Relaxed point defects in ZnBeO2 (Pna21)

Each is one defect in a periodic cell, named by the atoms that it adds and removes. Nearby atoms may have rearranged, and its site needn't be the most stable one. Unless it was free, the lattice is the bulk crystal's, which may come from another functional.

O in place of one Zn atom (Be32O65Zn31, charge -1, atomic moments summing to 0.9 μB), loosely relaxed in r2SCAN:
128
Lattice="0 5.9659 -9.5635 0 -5.9659 -9.5635 -10.0908 5.9659 0" pbc="T T T"
O -9.846 6.584 -17.46
O -6.993 5.062 -17.16
Be -0.337 -0.744 -16.757
Zn -5.472 2.241 -16.752
Be -7.916 3.736 -16.764
Zn -2.936 0.752 -16.744
O -0.243 -0.659 -15.117
O -7.808 3.544 -15.114
O -2.802 3.519 -15.116
O -5.283 5.375 -15.092
O -3.148 0.873 -14.777
O -5.609 2.053 -14.781
O -8.137 6.861 -14.782
O -0.684 1.844 -14.748
Zn -2.063 -0.739 -14.388
Be -7.197 2.227 -14.355
Zn -9.606 3.703 -14.354
Zn -4.607 3.685 -14.353
Zn -7.115 5.238 -14.376
Be -9.767 6.67 -14.359
Be -4.724 0.707 -14.345
Be -2.171 2.168 -14.349
O -4.79 0.561 -12.7
O -7.31 2.401 -12.716
O -2.301 2.404 -12.706
O -9.82 6.493 -12.709
O -4.771 6.521 -12.702
O -1.965 -0.93 -12.402
O -9.527 3.873 -12.386
O -4.496 3.889 -12.386
O -7 5.042 -12.4
O -1.975 5.046 -12.345
Zn -0.403 2.306 -12.2
O -9.5 9.883 -12.136
Zn -0.46 -3.728 -11.958
Be -2.882 -2.244 -11.967
Be -0.354 -0.756 -11.961
Be -5.41 -0.748 -11.954
Zn -8.027 0.718 -11.963
Zn -2.967 0.725 -11.976
Zn -5.499 2.233 -11.97
Be -7.915 3.723 -11.962
Be -5.398 5.21 -11.95
Zn -8.02 6.706 -11.994
Be -2.888 3.708 -11.933
O -2.775 -2.42 -10.323
O -5.288 -0.572 -10.311
O -0.251 -0.58 -10.328
O -7.802 3.549 -10.334
O -2.795 3.547 -10.308
O -5.286 5.385 -10.313
O -0.288 5.458 -10.286
O -7.734 9.52 -10.281
O -0.565 2.059 -10.067
O -0.553 -3.883 -10.003
O -8.129 0.92 -9.999
O -3.076 0.912 -10.001
O -5.592 2.057 -10.003
O -8.107 6.89 -10.023
O -3.066 6.884 -9.971
O -5.574 8.011 -10
Zn -9.626 9.678 -9.73
Zn -4.591 -2.259 -9.59
Zn -7.105 -0.717 -9.564
Zn -2.068 -0.737 -9.611
Be -4.676 0.743 -9.56
Be -7.2 2.23 -9.571
Be -2.135 2.232 -9.594
Zn -9.615 3.705 -9.605
Zn -4.598 3.705 -9.557
Zn -7.113 5.237 -9.595
Zn -2.072 5.218 -9.558
Be -9.731 6.747 -9.631
Be -4.669 6.702 -9.551
Be -7.179 8.198 -9.559
Be -2.14 -3.723 -9.538
Be -9.749 0.769 -9.524
O -7.302 2.411 -7.955
O -9.811 6.577 -7.984
O -2.216 -3.542 -7.912
O -4.772 0.575 -7.917
O -2.258 2.41 -7.935
O -4.764 6.528 -7.914
O -7.28 8.373 -7.921
O -9.517 3.928 -7.662
O -9.503 9.882 -7.683
O -4.471 -2.066 -7.616
O -1.941 -0.911 -7.626
O -4.495 3.889 -7.591
O -1.965 5.042 -7.592
O -7.003 5.063 -7.637
Be -0.324 -0.736 -7.361
Be -2.862 -2.246 -7.189
Be -5.389 -0.746 -7.171
Zn -8.031 0.749 -7.185
Zn -2.956 0.739 -7.193
Zn -5.522 2.243 -7.153
Zn -0.427 2.298 -7.247
Be -7.919 3.728 -7.157
Be -2.884 3.722 -7.168
Be -5.412 5.22 -7.157
Zn -8.003 6.702 -7.205
Zn -0.395 -3.626 -6.999
O -0.182 -0.414 -5.7
O -7.765 3.524 -5.602
O -2.799 3.527 -5.532
O -5.362 5.379 -5.523
O -3.033 0.86 -5.209
O -5.58 2.031 -5.197
O -0.548 2.079 -5.245
O -8.125 6.887 -5.222
O -0.21 -1.63 -5.074
Be -4.678 0.729 -4.774
Be -2.16 2.226 -4.786
Be -7.283 2.265 -4.794
Zn -4.626 3.717 -4.801
Zn -7.224 5.146 -4.787
Zn -2.161 -0.828 -4.711
Be -9.683 6.83 -4.744
O -2.263 2.397 -3.15
O -9.842 6.536 -3.173
O -7.311 2.418 -3.146
O -4.49 3.891 -2.822
O -7.007 5.055 -2.817
Be -0.333 -0.773 -2.377
Zn -2.977 0.738 -2.367
Zn -5.508 2.239 -2.419
Be -7.933 3.731 -2.371

O in place of one Zn atom (Be32O65Zn31, charge -3, atomic moments summing to 0.9 μB), loosely relaxed in r2SCAN:
128
Lattice="0 5.9659 -9.5635 0 -5.9659 -9.5635 -10.0908 5.9659 0" pbc="T T T"
O -9.83 6.581 -17.45
O -6.99 5.056 -17.147
Be -0.339 -0.771 -16.775
Zn -2.949 0.729 -16.756
Be -7.917 3.708 -16.765
Zn -5.466 2.216 -16.728
O -0.251 -0.665 -15.141
O -7.802 3.539 -15.115
O -2.745 3.517 -15.145
O -5.265 5.363 -15.098
O -3.165 0.867 -14.795
O -0.706 1.811 -14.824
O -5.602 2.083 -14.762
O -8.127 6.836 -14.789
Zn -2.084 -0.756 -14.411
Be -4.772 0.684 -14.364
Be -2.218 2.139 -14.415
Zn -4.519 3.715 -14.363
Zn -7.077 5.215 -14.385
Be -9.763 6.629 -14.421
Be -7.206 2.207 -14.349
Zn -9.581 3.734 -14.343
O -2.272 2.418 -12.762
O -9.823 6.529 -12.766
O -4.79 0.559 -12.705
O -7.313 2.416 -12.708
Zn -0.272 2.486 -12.735
O -4.778 6.51 -12.686
O -1.971 -0.913 -12.419
O -9.519 3.918 -12.383
O -4.48 3.883 -12.389
O -7.001 5.052 -12.402
O -1.944 5.013 -12.329
Zn -0.474 -3.683 -11.964
Be -2.909 -2.229 -11.974
Be -5.44 -0.742 -11.982
Be -0.36 -0.711 -11.982
Zn -8.048 0.743 -11.989
Zn -2.94 0.763 -11.992
Zn -5.491 2.23 -11.995
Be -7.919 3.739 -11.961
Be -5.388 5.204 -11.953
Zn -8.043 6.721 -12.018
Be -2.858 3.7 -11.936
O -9.472 9.892 -11.804
O -0.246 -0.554 -10.363
O -2.797 -2.404 -10.333
O -5.304 -0.563 -10.32
O -2.806 3.535 -10.302
O -7.811 3.566 -10.337
O -5.283 5.376 -10.324
O -0.326 5.519 -10.218
O -7.659 9.531 -10.198
O -8.097 6.916 -10.065
O -0.546 -3.829 -9.996
O -8.142 0.934 -10.015
O -3.091 0.92 -10.025
O -5.6 2.052 -10.026
O -0.591 2.057 -9.973
O -3.065 6.886 -10.028
O -5.563 8 -10.005
Zn -9.65 9.651 -9.733
Be -2.154 -3.719 -9.572
Zn -4.61 -2.248 -9.596
Zn -2.068 -0.71 -9.643
Be -4.667 0.743 -9.56
Be -7.202 2.236 -9.599
Be -2.129 2.219 -9.569
Zn -4.605 3.695 -9.56
Zn -9.619 3.768 -9.571
Zn -2.107 5.211 -9.57
Zn -7.116 5.27 -9.622
Be -4.654 6.699 -9.577
Be -9.739 6.781 -9.644
Zn -7.107 -0.677 -9.545
Be -9.758 0.808 -9.512
Be -7.159 8.184 -9.528
O -7.281 2.387 -7.999
O -9.761 6.564 -8.041
O -2.238 -3.569 -7.941
O -4.754 0.564 -7.915
O -2.287 2.374 -7.896
O -4.758 6.525 -7.944
O -7.272 8.331 -7.893
O -1.968 -0.942 -7.707
O -7.005 5.066 -7.69
O -9.501 9.862 -7.682
O -4.48 -2.087 -7.622
O -9.505 3.938 -7.616
O -4.513 3.878 -7.609
O -1.972 5.019 -7.602
Be -0.349 -0.667 -7.26
Be -2.854 -2.245 -7.216
Be -5.374 -0.754 -7.171
Zn -8.014 0.758 -7.192
Zn -0.438 2.229 -7.231
Be -7.864 3.719 -7.2
Be -2.911 3.693 -7.154
Zn -0.404 -3.62 -7.07
Zn -2.919 0.678 -7.069
Zn -5.511 2.229 -7.136
Be -5.434 5.222 -7.144
Zn -8.023 6.655 -7.134
O -0.394 -0.162 -5.807
O -7.567 3.452 -5.705
O -5.366 5.416 -5.569
O -2.877 3.558 -5.521
O -3.054 0.896 -5.151
O -5.564 1.984 -5.177
O -0.595 2.229 -5.209
O -8.177 6.891 -5.181
Be -4.616 0.714 -4.767
Be -7.212 2.231 -4.818
Be -2.216 2.248 -4.786
Zn -4.754 3.769 -4.829
Be -9.833 6.843 -4.847
Zn -1.608 -1.094 -4.718
Zn -7.983 4.946 -4.655
O -9.8 4.09 -4.307
O -9.88 6.567 -3.15
O -7.328 2.444 -3.145
O -2.281 2.43 -3.133
O -4.522 3.898 -2.831
O -7.059 5.054 -2.805
Zn -2.938 0.708 -2.476
Zn -5.5 2.228 -2.429
Be -0.345 -0.724 -2.289
Be -7.873 3.733 -2.244

O in place of one Be atom (Be31O65Zn32, charge +2), loosely relaxed in r2SCAN:
128
Lattice="0 5.9659 -9.5635 0 -5.9659 -9.5635 -10.0908 5.9659 0" pbc="T T T"
O -7.014 5.048 -17.176
O -9.851 6.541 -17.231
Zn -5.505 2.248 -16.754
Be -0.407 -0.814 -16.671
Zn -3.004 0.747 -16.706
Be -7.913 3.73 -16.726
O -0.279 -0.594 -15.066
O -2.783 3.545 -15.103
O -7.818 3.557 -15.109
O -5.302 5.393 -15.106
O -3.073 0.914 -14.759
O -5.594 2.067 -14.79
O -0.558 2.068 -14.753
O -8.128 6.871 -14.773
Be -7.192 2.242 -14.362
Zn -9.61 3.708 -14.36
Zn -4.6 3.718 -14.361
Zn -2.098 -0.752 -14.342
Be -4.689 0.745 -14.346
Be -2.175 2.239 -14.327
Zn -7.102 5.231 -14.348
Be -9.733 6.704 -14.333
O -4.786 0.57 -12.714
O -7.292 2.433 -12.728
O -2.263 2.423 -12.698
O -9.832 6.536 -12.704
O -4.795 6.542 -12.715
O -1.964 -0.921 -12.379
O -9.52 3.908 -12.394
O -4.47 3.912 -12.389
O -7.004 5.051 -12.383
O -1.936 5.077 -12.383
Zn -0.456 -3.686 -12.08
Zn -7.956 0.734 -12.056
Be -2.891 -2.232 -11.968
Be -5.388 -0.752 -11.977
Be -0.358 -0.745 -11.957
Zn -2.977 0.733 -11.978
Zn -0.456 2.236 -11.982
Zn -5.478 2.254 -11.99
Be -7.909 3.733 -11.959
Be -2.875 3.735 -11.963
Be -5.399 5.226 -11.957
Zn -8.019 6.693 -11.97
O -2.791 -2.408 -10.314
O -5.26 -0.578 -10.335
O -0.259 -0.577 -10.316
O -7.821 3.54 -10.317
O -2.749 3.572 -10.318
O -5.303 5.399 -10.316
O -7.828 9.525 -10.325
O -0.26 5.531 -10.19
O -0.695 -3.748 -10.12
O -7.827 0.867 -10.129
O -3.066 0.923 -10.005
O -5.56 2.082 -10.012
O -0.556 2.061 -10.009
O -8.126 6.884 -9.998
O -3.094 6.888 -10.013
O -5.607 8.036 -10.01
Zn -4.605 -2.249 -9.573
Zn -7.036 -0.79 -9.566
Zn -2.069 -0.727 -9.572
O -9.851 0.627 -9.639
Be -4.664 0.749 -9.568
Be -2.163 2.231 -9.559
Be -7.149 2.265 -9.57
Zn -9.608 3.737 -9.572
Zn -4.595 3.726 -9.587
Zn -7.113 5.231 -9.585
Be -9.724 6.691 -9.562
Be -4.715 6.717 -9.566
Be -7.194 8.186 -9.567
Be -2.275 -3.724 -9.539
Zn -2.253 5.23 -9.496
Zn -9.549 9.519 -9.489
O -2.281 -3.568 -7.928
O -4.793 0.569 -7.939
O -7.307 2.402 -7.949
O -2.264 2.411 -7.928
O -9.832 6.531 -7.926
O -4.789 6.54 -7.935
O -7.321 8.383 -7.937
O -4.494 -2.069 -7.61
O -1.968 -0.922 -7.602
O -9.54 3.889 -7.614
O -4.487 3.897 -7.62
O -7.012 5.042 -7.616
O -1.976 5.053 -7.591
O -9.557 9.862 -7.592
Be -2.898 -2.234 -7.173
Be -5.398 -0.745 -7.171
Be -0.361 -0.747 -7.175
Zn -7.963 0.743 -7.168
Zn -2.988 0.731 -7.199
Zn -5.488 2.246 -7.19
Zn -0.476 2.213 -7.169
Be -7.92 3.722 -7.185
Be -2.898 3.709 -7.164
Be -5.405 5.219 -7.181
Zn -8.011 6.696 -7.199
Zn -0.496 -3.662 -7.145
O -7.83 3.539 -5.55
O -0.255 -0.581 -5.524
O -2.788 3.549 -5.541
O -5.291 5.395 -5.548
O -3.083 0.916 -5.225
O -5.61 2.065 -5.222
O -0.551 2.063 -5.205
O -8.117 6.881 -5.226
Zn -2.095 -0.733 -4.84
Be -4.695 0.746 -4.791
Be -7.21 2.233 -4.784
Be -2.18 2.235 -4.797
Zn -9.62 3.702 -4.808
Zn -4.603 3.716 -4.803
Zn -7.102 5.215 -4.835
Be -9.711 6.714 -4.819
O -2.28 2.417 -3.16
O -7.333 2.413 -3.149
O -9.801 6.554 -3.147
O -6.995 5.027 -2.856
O -9.551 3.928 -2.791
O -4.486 3.89 -2.832
Be -0.365 -0.745 -2.649
Zn -2.993 0.753 -2.432
Zn -5.512 2.249 -2.426
Be -7.914 3.737 -2.405

O in place of one Be atom (Be31O65Zn32, charge -2), loosely relaxed in r2SCAN:
128
Lattice="0 5.9659 -9.5635 0 -5.9659 -9.5635 -10.0908 5.9659 0" pbc="T T T"
O -2.342 2.393 -17.481
O -9.89 6.458 -17.261
O -4.521 3.88 -17.129
O -7.006 5.015 -17.143
Zn -2.962 0.699 -16.726
Zn -5.511 2.218 -16.727
Be -7.928 3.706 -16.716
Be -0.364 -0.782 -16.643
O -7.814 3.525 -15.086
O -2.8 3.529 -15.097
O -5.298 5.379 -15.081
O -0.291 -0.656 -14.997
O -3.092 0.885 -14.757
O -5.604 2.049 -14.767
O -0.59 2.032 -14.818
O -8.138 6.878 -14.812
Zn -7.142 5.246 -14.414
Be -9.749 6.691 -14.375
Zn -2.096 -0.774 -14.304
Be -4.695 0.734 -14.324
Be -7.21 2.212 -14.319
Be -2.158 2.212 -14.348
Zn -9.617 3.664 -14.327
Zn -4.599 3.701 -14.33
O -4.79 0.571 -12.697
O -7.31 2.383 -12.705
O -2.261 2.387 -12.701
O -9.841 6.534 -12.707
O -4.755 6.533 -12.71
O -1.99 5.022 -12.459
O -9.484 3.903 -12.373
O -4.488 3.882 -12.374
O -6.982 5.064 -12.436
O -1.974 -0.948 -12.335
Zn -0.414 -3.751 -12.019
Zn -0.441 2.255 -11.952
Be -7.866 3.728 -11.964
Be -5.386 5.217 -11.968
Zn -8.029 6.683 -11.988
Be -2.947 -2.255 -11.939
Be -0.336 -0.766 -11.94
Be -5.43 -0.74 -11.95
Zn -2.982 0.724 -11.943
Zn -5.524 2.23 -11.912
Be -2.865 3.719 -11.943
Zn -8.13 0.726 -11.826
O -0.281 5.186 -10.463
O -3.059 -2.366 -10.305
O -0.22 -0.571 -10.312
O -5.286 -0.544 -10.333
O -7.629 3.598 -10.35
O -2.722 3.572 -10.314
O -5.267 5.416 -10.332
O -7.815 9.48 -10.331
O -1.031 -3.284 -10.199
O -7.706 0.921 -10.009
O -3.026 0.885 -9.976
O -9.802 1.881 -10.037
O -5.423 2.135 -9.952
O -0.535 2.051 -9.983
O -8.119 6.863 -10.002
O -3.095 6.874 -9.983
O -5.624 8.005 -9.993
Zn -7.127 -0.785 -9.569
Zn -2.043 -0.832 -9.63
Be -4.645 0.747 -9.561
Be -2.137 2.24 -9.569
Be -7.052 2.253 -9.575
Zn -9.431 3.763 -9.583
Zn -4.487 3.79 -9.562
Zn -7.049 5.269 -9.571
Be -9.735 6.708 -9.572
Be -4.677 6.706 -9.56
Be -7.225 8.176 -9.573
Be -2.398 -3.656 -9.545
Zn -4.777 -2.209 -9.513
Zn -1.891 5.32 -9.533
Zn -9.622 9.713 -9.534
O -4.781 0.538 -7.918
O -2.272 2.398 -7.919
O -7.258 2.451 -7.93
O -9.837 6.513 -7.931
O -4.788 6.527 -7.916
O -7.311 8.355 -7.928
O -1.967 -0.959 -7.627
O -9.514 3.89 -7.609
O -4.486 3.906 -7.576
O -1.982 5.015 -7.568
O -7.006 5.063 -7.602
O -9.532 9.813 -7.554
Zn -8.065 0.747 -7.366
Zn -0.452 -3.762 -7.342
Be -2.904 -2.26 -7.162
Be -0.358 -0.78 -7.192
Zn -2.961 0.701 -7.225
Zn -5.474 2.23 -7.2
Zn -0.465 2.219 -7.184
Be -7.901 3.723 -7.166
Be -2.884 3.715 -7.157
Be -5.407 5.218 -7.155
Zn -8.036 6.691 -7.182
Be -5.417 -0.759 -7.147
O -0.259 -0.595 -5.565
O -2.8 3.53 -5.522
O -7.8 3.552 -5.539
O -5.326 5.396 -5.524
O -3.082 0.899 -5.247
O -5.599 2.038 -5.228
O -0.57 2.038 -5.212
O -8.134 6.872 -5.227
Zn -9.649 3.653 -4.88
Zn -2.071 -0.751 -4.834
Be -4.678 0.731 -4.782
Be -7.216 2.207 -4.804
Be -2.185 2.216 -4.772
Zn -4.625 3.706 -4.817
Zn -7.142 5.232 -4.755
Be -9.738 6.676 -4.792
O -7.289 2.382 -3.157
O -9.841 6.484 -3.188
O -2.301 2.399 -3.15
O -9.505 3.841 -2.931
O -4.531 3.899 -2.87
O -7.028 5.037 -2.82
Be -0.361 -0.831 -2.437
Zn -2.934 0.705 -2.386
Zn -5.485 2.236 -2.407
Be -7.927 3.708 -2.419

O in place of one Be atom (Be31O65Zn32, charge +1, atomic moments summing to 0.9 μB), loosely relaxed in r2SCAN:
128
Lattice="0 5.9659 -9.5635 0 -5.9659 -9.5635 -10.0908 5.9659 0" pbc="T T T"
O -7.004 5.039 -17.162
O -9.834 6.552 -17.214
Zn -5.509 2.25 -16.751
Be -0.389 -0.788 -16.669
Zn -2.997 0.743 -16.707
Be -7.919 3.731 -16.722
O -0.278 -0.601 -15.054
O -2.785 3.545 -15.101
O -7.817 3.553 -15.102
O -5.298 5.393 -15.098
O -3.079 0.912 -14.757
O -5.596 2.067 -14.786
O -0.561 2.069 -14.764
O -8.123 6.872 -14.778
Be -7.196 2.238 -14.351
Zn -9.615 3.706 -14.359
Zn -4.596 3.716 -14.356
Zn -7.108 5.233 -14.355
Zn -2.093 -0.749 -14.335
Be -4.691 0.747 -14.342
Be -2.168 2.236 -14.332
Be -9.732 6.704 -14.344
O -4.786 0.573 -12.711
O -7.293 2.42 -12.723
O -2.263 2.416 -12.699
O -9.833 6.538 -12.706
O -4.79 6.541 -12.711
O -1.966 -0.922 -12.371
O -9.518 3.906 -12.392
O -4.477 3.909 -12.386
O -7.004 5.049 -12.386
O -1.953 5.063 -12.409
Zn -0.453 -3.697 -12.075
Be -2.898 -2.235 -11.962
Be -5.395 -0.749 -11.969
Be -0.355 -0.744 -11.955
Zn -7.981 0.73 -12.012
Zn -2.979 0.733 -11.97
Zn -0.454 2.24 -11.978
Zn -5.486 2.25 -11.973
Be -7.909 3.725 -11.962
Be -2.875 3.733 -11.965
Be -5.401 5.225 -11.957
Zn -8.02 6.693 -11.974
O -2.827 -2.395 -10.314
O -5.252 -0.568 -10.335
O -0.253 -0.577 -10.314
O -7.811 3.534 -10.321
O -2.746 3.574 -10.321
O -5.306 5.403 -10.317
O -0.333 5.399 -10.325
O -7.842 9.51 -10.326
O -0.743 -3.692 -10.13
O -7.758 0.863 -10.096
O -3.054 0.926 -9.998
O -5.526 2.104 -9.998
O -0.548 2.072 -10.002
O -8.126 6.874 -9.998
O -3.106 6.888 -10.008
O -5.618 8.037 -10.005
O -9.88 0.595 -9.827
Zn -4.621 -2.243 -9.569
Zn -7.036 -0.82 -9.56
Zn -2.067 -0.734 -9.581
Be -4.659 0.755 -9.568
Be -2.155 2.239 -9.561
Be -7.122 2.259 -9.565
Zn -9.599 3.72 -9.581
Zn -4.571 3.746 -9.579
Zn -7.115 5.224 -9.585
Be -9.727 6.699 -9.562
Be -4.717 6.72 -9.565
Be -7.211 8.183 -9.566
Be -2.289 -3.71 -9.548
Zn -2.206 5.239 -9.502
Zn -9.59 9.598 -9.512
O -2.295 -3.562 -7.929
O -4.784 0.568 -7.931
O -7.29 2.417 -7.94
O -2.261 2.421 -7.926
O -9.834 6.536 -7.926
O -4.791 6.543 -7.931
O -7.324 8.383 -7.932
O -4.496 -2.068 -7.604
O -1.966 -0.924 -7.606
O -9.534 3.894 -7.62
O -4.483 3.907 -7.609
O -7.011 5.048 -7.613
O -1.97 5.055 -7.585
O -9.552 9.867 -7.591
Zn -0.496 -3.666 -7.171
Be -2.899 -2.235 -7.171
Be -5.396 -0.746 -7.164
Be -0.357 -0.747 -7.178
Zn -7.961 0.745 -7.197
Zn -2.974 0.735 -7.201
Zn -5.477 2.249 -7.189
Zn -0.466 2.226 -7.17
Be -7.916 3.724 -7.18
Be -2.89 3.722 -7.159
Be -5.405 5.224 -7.176
Zn -8.017 6.697 -7.193
O -0.252 -0.581 -5.534
O -7.824 3.545 -5.546
O -2.786 3.549 -5.536
O -5.298 5.398 -5.543
O -3.081 0.915 -5.228
O -5.603 2.064 -5.221
O -0.554 2.062 -5.204
O -8.119 6.88 -5.22
Zn -2.085 -0.736 -4.838
Be -4.69 0.746 -4.786
Be -7.211 2.228 -4.787
Be -2.181 2.234 -4.79
Zn -9.624 3.703 -4.81
Zn -4.604 3.718 -4.803
Zn -7.108 5.221 -4.818
Be -9.718 6.706 -4.802
O -2.286 2.413 -3.158
O -7.324 2.406 -3.149
O -9.81 6.541 -3.147
O -9.546 3.914 -2.817
O -4.492 3.895 -2.836
O -7 5.026 -2.848
Be -0.368 -0.748 -2.552
Zn -2.983 0.74 -2.423
Zn -5.507 2.251 -2.421
Be -7.92 3.729 -2.408

O in place of one Be atom (Be31O65Zn32, charge -1, atomic moments summing to 0.9 μB), loosely relaxed in r2SCAN:
128
Lattice="0 5.9659 -9.5635 0 -5.9659 -9.5635 -10.0908 5.9659 0" pbc="T T T"
O -9.89 6.499 -17.245
O -4.506 3.89 -17.148
O -7.001 5.023 -17.149
Zn -2.97 0.71 -16.721
Zn -5.505 2.233 -16.739
Be -7.922 3.717 -16.718
Be -0.366 -0.754 -16.641
O -7.812 3.534 -15.087
O -2.796 3.534 -15.096
O -5.298 5.384 -15.085
O -0.294 -0.637 -14.994
O -3.091 0.901 -14.757
O -0.582 2.047 -14.774
O -5.602 2.054 -14.775
O -8.13 6.868 -14.788
Zn -9.614 3.685 -14.356
Zn -7.128 5.237 -14.386
Be -9.742 6.694 -14.353
Zn -2.105 -0.759 -14.321
Be -4.695 0.739 -14.332
Be -7.207 2.218 -14.333
Be -2.162 2.223 -14.333
Zn -4.598 3.704 -14.338
O -4.795 0.569 -12.703
O -7.318 2.389 -12.71
O -2.267 2.397 -12.692
O -9.838 6.534 -12.696
O -4.769 6.529 -12.706
O -1.984 5.03 -12.46
O -1.976 -0.937 -12.354
O -9.511 3.896 -12.376
O -4.489 3.885 -12.375
O -6.997 5.045 -12.399
Zn -0.419 -3.747 -12.135
Be -0.358 -0.751 -11.954
Be -5.416 -0.746 -11.953
Zn -2.987 0.729 -11.956
Zn -0.445 2.254 -11.955
Be -7.901 3.717 -11.963
Be -5.393 5.212 -11.961
Zn -8.027 6.69 -11.982
Be -2.915 -2.246 -11.94
Zn -8.078 0.706 -11.896
Zn -5.519 2.233 -11.935
Be -2.871 3.727 -11.947
O -0.305 5.212 -10.455
O -2.91 -2.376 -10.296
O -5.266 -0.553 -10.329
O -0.261 -0.544 -10.321
O -7.772 3.557 -10.322
O -2.734 3.587 -10.31
O -5.281 5.409 -10.323
O -7.816 9.488 -10.33
O -0.821 -3.46 -10.128
O -9.921 1.408 -10.137
O -7.728 0.902 -10.048
O -3.046 0.926 -9.987
O -5.471 2.144 -9.968
O -0.532 2.081 -9.98
O -8.119 6.864 -9.999
O -3.073 6.884 -9.986
O -5.604 8.019 -9.996
Zn -7.096 -0.794 -9.565
Zn -2.076 -0.745 -9.593
Be -4.661 0.765 -9.564
Be -7.091 2.241 -9.567
Be -2.139 2.261 -9.564
Zn -9.528 3.826 -9.569
Zn -4.504 3.778 -9.554
Zn -7.075 5.239 -9.58
Be -9.735 6.729 -9.568
Be -4.68 6.711 -9.558
Be -7.214 8.183 -9.571
Be -2.341 -3.673 -9.523
Zn -4.687 -2.223 -9.544
Zn -1.943 5.284 -9.521
Zn -9.606 9.727 -9.528
O -2.319 -3.563 -7.912
O -4.783 0.553 -7.924
O -7.277 2.426 -7.931
O -2.263 2.41 -7.917
O -9.836 6.523 -7.932
O -4.784 6.531 -7.92
O -7.308 8.367 -7.93
O -1.973 -0.934 -7.613
O -9.528 3.885 -7.619
O -4.486 3.903 -7.579
O -1.981 5.027 -7.563
O -7.009 5.051 -7.611
O -9.53 9.839 -7.558
Zn -8.064 0.73 -7.304
Zn -0.463 -3.747 -7.229
Be -2.901 -2.248 -7.16
Be -5.411 -0.754 -7.155
Be -0.362 -0.766 -7.189
Zn -2.973 0.731 -7.203
Zn -5.485 2.236 -7.194
Zn -0.454 2.235 -7.189
Be -7.906 3.713 -7.176
Be -2.885 3.72 -7.153
Be -5.405 5.217 -7.162
Zn -8.025 6.695 -7.196
O -0.257 -0.597 -5.57
O -7.811 3.541 -5.548
O -2.799 3.535 -5.517
O -5.317 5.395 -5.529
O -3.083 0.905 -5.23
O -5.599 2.047 -5.223
O -0.564 2.044 -5.209
O -8.124 6.87 -5.236
Zn -9.639 3.673 -4.853
Zn -2.072 -0.749 -4.84
Be -4.684 0.735 -4.78
Be -7.214 2.206 -4.797
Be -2.184 2.221 -4.78
Zn -4.62 3.712 -4.804
Zn -7.132 5.219 -4.787
Be -9.725 6.672 -4.813
O -7.292 2.385 -3.153
O -9.825 6.473 -3.21
O -2.288 2.396 -3.139
O -9.509 3.852 -2.905
O -4.504 3.893 -2.845
O -7.011 5.025 -2.838
Be -0.363 -0.816 -2.461
Zn -2.954 0.698 -2.395
Zn -5.489 2.237 -2.41
Be -7.921 3.708 -2.415
